Relaxed crystal structures

Hg3O2F2 (I213), relaxed in r2SCAN+rVV10:
{"group": "I2_13", "cell": {"a": 7.55}, "sites": [["Hg", "12b", 0.3375, 0, 0.25], ["O", "8a", 0.2788, 0.2788, 0.2788], ["F", "8a", 0.0449, 0.0449, 0.0449]]}

Ba3S2F2 (R-3m), relaxed in r2SCAN+rVV10:
{"group": "R-3m", "cell": {"a": 4.446, "c": 33.003}, "sites": [["Ba", "3a", 0, 0, 0], ["Ba", "6c", 0, 0, 0.2201], ["S", "6c", 0, 0, 0.39], ["F", "6c", 0, 0, 0.14]]}

Si2Se3F2 (Pmn21), relaxed in r2SCAN+rVV10:
{"group": "Pmn2_1", "cell": {"a": 10.916, "b": 5.469, "c": 5.868}, "sites": [["Si", "4b", 0.1617, 0.0431, 0], ["Se", "2a", 0, 0.7996, 0.9134], ["Se", "4b", 0.1675, 0.1498, 0.3763], ["F", "4b", 0.1457, 0.2993, 0.874]]}

Ba3Se2F2 (R-3m), relaxed in r2SCAN+rVV10:
{"group": "R-3m", "cell": {"a": 4.537, "c": 33.928}, "sites": [["Ba", "3a", 0, 0, 0], ["Ba", "6c", 0, 0, 0.218], ["Se", "6c", 0, 0, 0.391], ["F", "6c", 0, 0, 0.1407]]}

Pb3S2F2 (R-3m), relaxed in r2SCAN+rVV10:
{"group": "R-3m", "cell": {"a": 4.174, "c": 31.114}, "sites": [["Pb", "3a", 0, 0, 0], ["Pb", "6c", 0, 0, 0.222], ["S", "6c", 0, 0, 0.3889], ["F", "6c", 0, 0, 0.1389]]}

Ba3Se2F2 (R-3m), relaxed in r2SCAN+rVV10:
{"group": "R-3m", "cell": {"a": 4.544, "c": 67.643}, "sites": [["Ba", "3a", 0, 0, 0], ["Ba", "3b", 0, 0, 0.5], ["Ba", "6c", 0, 0, 0.2177], ["Ba", "6c", 0, 0, 0.3912], ["Se", "6c", 0, 0, 0.0867], ["Se", "6c", 0, 0, 0.3044], ["F", "6c", 0, 0, 0.1787], ["F", "6c", 0, 0, 0.4613]]}

Ba3Se2F2 (I213), relaxed in r2SCAN+rVV10:
{"group": "I2_13", "cell": {"a": 9.13}, "sites": [["Ba", "12b", 0.3636, 0, 0.25], ["Se", "8a", 0.3327, 0.3327, 0.3327], ["F", "8a", 0.0918, 0.0918, 0.0918]]}
